Relaxed surfaces of In (I4/mmm)

Miller indices refer to the conventional cell with roughly a = 3.3 Å, c = 4.9 Å. A slab's termination, or an adsorbate's site, needn't be the most stable one. Unless it was free, the lattice is the bulk crystal's, which may come from another functional.

A (101) slab (In6), relaxed in r2SCAN:
6
Lattice="3.2857 0 0 -1.6429 2.9383 0 0 0 27.9609" pbc="T T F"
In 0 0.202 7.157
In 1.643 1.275 9.878
In 0 2.36 12.584
In 0 0.208 15.377
In 1.643 1.293 18.083
In 0 2.365 20.804

A (001) slab (In6), relaxed in r2SCAN:
6
Lattice="3.2857 0 0 0 3.2857 0 0 0 26.5207" pbc="T T F"
In 0 0 7.328
In 1.643 1.643 9.728
In 0 0 12.042
In 1.643 1.643 14.479
In 0 0 16.793
In 1.643 1.643 19.193

A (103) slab (In22), relaxed in r2SCAN:
22
Lattice="3.2857 0 0 0 10.9956 0 0 0 30.3554" pbc="T T F"
In 0 0.221 7.585
In 1.643 2.799 8.76
In 0 8.31 8.83
In 0 5.352 9.899
In 1.643 10.844 10.412
In 0 2.44 11.574
In 1.643 7.826 11.656
In 1.643 4.922 12.893
In 0 10.279 13.155
In 1.643 1.853 14.337
In 0 7.277 14.541
In 0 4.304 15.814
In 1.643 9.728 16.019
In 0 1.303 17.201
In 1.643 6.66 17.463
In 1.643 3.755 18.699
In 0 9.141 18.782
In 1.643 0.738 19.944
In 0 6.23 20.457
In 0 3.271 21.526
In 1.643 8.782 21.595
In 0 0.365 22.771

A (100) slab (In20), relaxed in r2SCAN:
20
Lattice="3.2857 0 0 0 9.7446 0 0 0 30.7687" pbc="T T F"
In 0 0 7.524
In 1.643 2.426 8.981
In 1.643 7.318 8.981
In 0 4.872 10.362
In 0 0 10.696
In 1.643 2.493 12.163
In 1.643 7.251 12.163
In 0 0 13.777
In 0 4.872 13.752
In 1.643 2.401 15.384
In 1.643 7.343 15.384
In 0 0 16.992
In 0 4.872 17.016
In 1.643 2.493 18.606
In 1.643 7.251 18.606
In 0 0 20.073
In 0 4.872 20.407
In 1.643 2.426 21.788
In 1.643 7.318 21.788
In 0 0 23.245
